Relaxed crystal structures

ScNbGe (P4/nmm), no spin, relaxed in r2SCAN:
{"group": "P4/nmm", "origin": 2, "cell": {"a": 3.919, "c": 7.419}, "sites": [["Sc", "2c", 0.25, 0.25, 0.3512], ["Nb", "2a", 0.75, 0.25, 0], ["Ge", "2c", 0.25, 0.25, 0.734]]}

TaNbReB4 (Imm2), relaxed in r2SCAN:
{"group": "Imm2", "cell": {"a": 3.072, "b": 3.346, "c": 13.751}, "sites": [["Re", "2a", 0, 0, 0], ["Ta", "2b", 0, 0.5, 0.6831], ["Nb", "2b", 0, 0.5, 0.3161], ["B", "2a", 0, 0, 0.4373], ["B", "2a", 0, 0, 0.5622], ["B", "2b", 0, 0.5, 0.8684], ["B", "2b", 0, 0.5, 0.1321]]}

ScNbGe (I4/mmm), relaxed in PBEsol:
{"group": "I4/mmm", "cell": {"a": 3.853, "c": 14.811}, "sites": [["Sc", "4e", 0, 0, 0.175], ["Nb", "4c", 0, 0.5, 0], ["Ge", "4e", 0, 0, 0.3643]]}
